Relaxed structures: Pnma TlAgTe(001) on F-43m BN(111)B

1 cell of TlAgTe(001) on 8 of BN(111)B, with [010] along [10-1]; the film is strained by +4.7% and +1.4% in the plane and −5.1% along its normal. The learned potential PET-MAD placed the film on the substrate, for up to three pairs of terminations. DFT then relaxed up to 6 Å on each side of the interface, with the rest of the substrate held and the rest of the film rigid, and the same atoms of each slab alone.

The strained slab of Pnma TlAgTe(001) alone (12 Ag, 12 Te and 12 Tl atoms), relaxed in r2SCAN+rVV10:
36
Lattice="5.1061 0 0 0 8.8441 0 0 0 35.84" pbc="T T F"
Tl 1.441 5.945 7.283
Te 3.989 7.901 7.797
Ag 4.065 1.721 8.576
Te 1.501 2.798 9.132
Ag 1.435 8.696 9.185
Tl 4.026 5.135 9.94
Tl 3.999 0.539 11.254
Te 1.461 6.974 11.506
Ag 1.459 3.675 11.782
Ag 4.016 6.743 12.889
Te 4.014 3.769 13.127
Tl 1.462 1.044 13.61
Tl 1.462 5.472 14.787
Te 4.015 8.193 15.272
Ag 4.015 2.327 15.512
Ag 1.461 8.338 16.61
Te 1.46 2.465 16.844
Tl 4.014 5.193 17.324
Tl 4.013 0.764 18.51
Te 1.46 6.886 18.99
Ag 1.461 3.909 19.226
Ag 4.016 6.743 20.322
Te 4.014 3.769 20.559
Tl 1.462 1.044 21.042
Tl 1.462 5.472 22.22
Te 4.015 8.193 22.704
Ag 4.015 2.327 22.945
Ag 1.462 8.254 24.052
Te 1.461 2.537 24.337
Tl 4.018 5.001 24.562
Tl 4.016 0.719 25.924
Ag 1.467 4.257 26.649
Te 1.462 7.176 26.648
Ag 4.014 6.121 27.282
Te 4.017 3.427 28.068
Tl 1.467 1.525 28.726

The strained slab of Pnma TlAgTe(001) alone (12 Ag, 12 Te and 12 Tl atoms), relaxed in r2SCAN+rVV10:
36
Lattice="5.1061 0 0 0 8.8441 0 0 0 34.56" pbc="T T F"
Te 0.122 7.289 6.738
Tl 2.676 0.702 7.223
Ag 0.118 4.783 7.566
Tl 2.672 5.846 8.7
Te 0.118 2.573 9.003
Ag 0.119 8.339 9.309
Ag 2.672 2.718 10.284
Te 2.671 8.503 10.672
Tl 0.118 5.64 11.158
Tl 0.118 1.294 12.29
Te 2.67 4.015 12.775
Ag 2.67 6.994 13.015
Ag 0.116 4.16 14.113
Te 0.116 7.132 14.348
Tl 2.67 1.015 14.827
Tl 2.669 5.431 16.013
Te 0.116 2.709 16.493
Ag 0.116 8.576 16.729
Ag 2.671 2.566 17.826
Te 2.67 8.435 18.063
Tl 0.117 5.71 18.546
Tl 0.118 1.294 19.723
Te 2.67 4.015 20.208
Ag 2.67 6.994 20.448
Ag 0.116 4.16 21.546
Te 0.116 7.132 21.78
Tl 2.67 1.015 22.26
Tl 2.672 5.505 23.383
Te 0.117 2.632 23.882
Ag 0.118 8.449 24.271
Ag 2.673 2.763 25.234
Te 2.671 8.545 25.567
Tl 0.116 5.303 25.829
Ag 2.67 6.344 27.017
Tl 0.132 1.599 27.406
Te 2.682 3.832 27.823

The interface (12 Ag, 72 B, 72 N, 12 Te and 12 Tl atoms), relaxed in r2SCAN+rVV10:
180
Lattice="5.1061 0 0 0 8.8441 0 0 0 56" pbc="T T F"
B 0 0.06 6.899
B 1.224 2.182 6.897
B 3.882 2.182 6.898
B 2.553 4.482 6.899
B 1.329 6.604 6.898
B 3.777 6.604 6.897
N 2.553 2.948 7.035
N 0 7.37 7.035
N 1.23 0.765 7.083
N 3.876 0.764 7.086
N 0 2.897 7.084
N 1.323 5.186 7.086
N 3.784 5.187 7.083
N 2.553 7.319 7.084
B 1.286 0.733 8.649
B 3.82 0.733 8.649
B 1.267 5.155 8.649
B 3.839 5.155 8.649
B 2.553 2.949 8.744
B 0 2.959 8.65
B 0 7.371 8.744
B 2.553 7.381 8.65
N 2.552 1.474 9.185
N 5.105 1.474 9.211
N 1.275 3.685 9.185
N 3.829 3.686 9.185
N 2.552 5.896 9.211
N 5.105 5.896 9.185
N 1.276 8.108 9.185
N 3.828 8.107 9.185
B 0 1.474 10.758
B 2.553 1.474 10.758
B 1.276 3.685 10.758
B 3.83 3.685 10.758
B 0 5.896 10.758
B 2.553 5.896 10.758
B 1.276 8.107 10.758
B 3.83 8.107 10.758
N 0 0 11.279
N 2.553 0 11.279
N 1.276 2.211 11.279
N 3.83 2.211 11.279
N 0 4.422 11.279
N 2.553 4.422 11.279
N 1.276 6.633 11.279
N 3.83 6.633 11.279
B 0 0 12.842
B 2.553 0 12.842
B 1.276 2.211 12.842
B 3.83 2.211 12.842
B 0 4.422 12.842
B 2.553 4.422 12.842
B 1.276 6.633 12.842
B 3.83 6.633 12.842
N 1.276 0.737 13.364
N 3.83 0.737 13.364
N 0 2.948 13.364
N 2.553 2.948 13.364
N 1.276 5.159 13.364
N 3.83 5.159 13.364
N 0 7.37 13.364
N 2.553 7.37 13.364
B 1.276 0.737 14.927
B 3.83 0.737 14.927
B 0 2.948 14.927
B 2.553 2.948 14.927
B 1.276 5.159 14.927
B 3.83 5.159 14.927
B 0 7.37 14.927
B 2.553 7.37 14.927
N 0 1.474 15.448
N 2.553 1.474 15.448
N 1.276 3.685 15.448
N 3.83 3.685 15.448
N 0 5.896 15.448
N 2.553 5.896 15.448
N 1.276 8.107 15.448
N 3.83 8.107 15.448
B 0 1.474 17.012
B 2.553 1.474 17.012
B 1.276 3.685 17.012
B 3.83 3.685 17.012
B 0 5.896 17.012
B 2.553 5.896 17.012
B 1.276 8.107 17.012
B 3.83 8.107 17.012
N 0 0 17.533
N 2.553 0 17.533
N 1.276 2.211 17.533
N 3.83 2.211 17.533
N 0 4.422 17.533
N 2.553 4.422 17.533
N 1.276 6.633 17.533
N 3.83 6.633 17.533
B 0 0 19.096
B 2.553 0 19.096
B 1.276 2.211 19.096
B 3.83 2.211 19.096
B 0 4.422 19.096
B 2.553 4.422 19.096
B 1.276 6.633 19.096
B 3.83 6.633 19.096
N 1.276 0.737 19.617
N 3.83 0.737 19.617
N 0 2.948 19.617
N 2.553 2.948 19.617
N 1.276 5.159 19.617
N 3.83 5.159 19.617
N 0 7.37 19.617
N 2.553 7.37 19.617
B 1.273 0.718 21.207
B 3.839 0.748 21.163
B 5.105 2.942 21.186
B 2.555 2.952 21.182
B 1.277 5.173 21.195
B 3.835 5.178 21.192
B 0.02 7.356 21.161
B 2.536 7.358 21.172
N 3.836 8.107 21.589
N 2.559 1.464 21.705
N 1.273 3.682 21.689
N 3.832 3.686 21.693
N 0 5.91 21.705
N 2.559 5.891 21.739
N 1.273 8.1 21.723
N 0.003 1.477 21.763
B 3.829 8.093 23.024
B 2.576 1.369 23.25
B 1.188 3.759 23.222
B 3.905 3.765 23.236
B 5.093 1.446 23.434
B 0.015 5.922 23.354
B 2.535 5.958 23.399
B 1.274 8.042 23.399
N 1.345 2.218 23.835
N 3.774 2.244 23.838
N 2.549 4.347 23.82
N 5.099 4.448 23.762
N 1.274 6.614 23.834
N 3.824 6.741 23.803
N 2.63 8.779 23.761
N 5.021 8.796 23.813
B 2.517 2.975 24.385
B 3.819 8.106 24.712
Tl 0.918 5.729 26.232
Ag 3.687 2.27 26.27
Te 3.678 8.38 26.894
Te 3.414 3.657 28.53
Ag 3.472 6.339 28.725
Tl 1.008 1.002 28.935
Tl 0.894 5.17 30.324
Te 3.469 8.105 30.846
Ag 3.5 2.239 30.955
Ag 0.92 8.257 32.119
Te 0.918 2.388 32.356
Tl 3.472 5.113 32.839
Tl 3.473 0.684 34.016
Te 0.919 6.808 34.501
Ag 0.919 3.829 34.741
Ag 3.471 6.663 35.839
Te 3.471 3.691 36.073
Tl 0.919 0.964 36.553
Tl 0.918 5.393 37.739
Te 3.471 8.114 38.219
Ag 3.471 2.247 38.455
Ag 0.92 8.257 39.551
Te 0.918 2.388 39.788
Tl 3.472 5.113 40.271
Tl 3.473 0.684 41.449
Te 0.919 6.808 41.933
Ag 0.919 3.829 42.174
Ag 3.473 6.759 43.233
Te 3.471 3.649 43.555
Tl 0.918 1.131 43.727
Tl 0.92 5.309 45.449
Ag 3.468 2.027 45.846
Te 3.474 7.879 45.828
Ag 0.921 0.072 46.446
Te 0.916 2.636 47.506
Tl 3.473 1.014 48.837

The strained slab of Pnma TlAgTe(001) alone (12 Ag, 12 Te and 12 Tl atoms), relaxed in r2SCAN+rVV10:
36
Lattice="5.1061 0 0 0 8.8441 0 0 0 38.4" pbc="T T F"
Tl 3.441 5.332 7.645
Te 0.887 7.02 8.982
Ag 0.894 4.4 9.905
Te 3.446 3.325 10.475
Ag 3.439 6.376 10.517
Tl 0.891 0.843 11.028
Tl 0.889 5.509 12.603
Te 3.444 7.999 12.802
Ag 3.442 2.279 13.079
Ag 0.891 8.181 14.174
Te 0.89 2.311 14.411
Tl 3.443 5.036 14.893
Tl 3.444 0.608 16.071
Te 0.89 6.731 16.556
Ag 0.89 3.753 16.796
Ag 3.443 6.586 17.894
Te 3.442 3.615 18.128
Tl 0.89 0.887 18.608
Tl 0.889 5.316 19.794
Te 3.442 8.038 20.274
Ag 3.443 2.171 20.51
Ag 0.891 8.181 21.606
Te 0.89 2.311 21.843
Tl 3.443 5.036 22.326
Tl 3.444 0.608 23.504
Te 0.89 6.731 23.988
Ag 0.89 3.753 24.229
Ag 3.444 6.682 25.288
Te 3.442 3.572 25.61
Tl 0.889 1.054 25.782
Tl 0.891 5.233 27.504
Ag 3.439 1.95 27.901
Te 3.445 7.802 27.883
Ag 0.892 8.84 28.501
Te 0.887 2.56 29.561
Tl 3.444 0.937 30.892
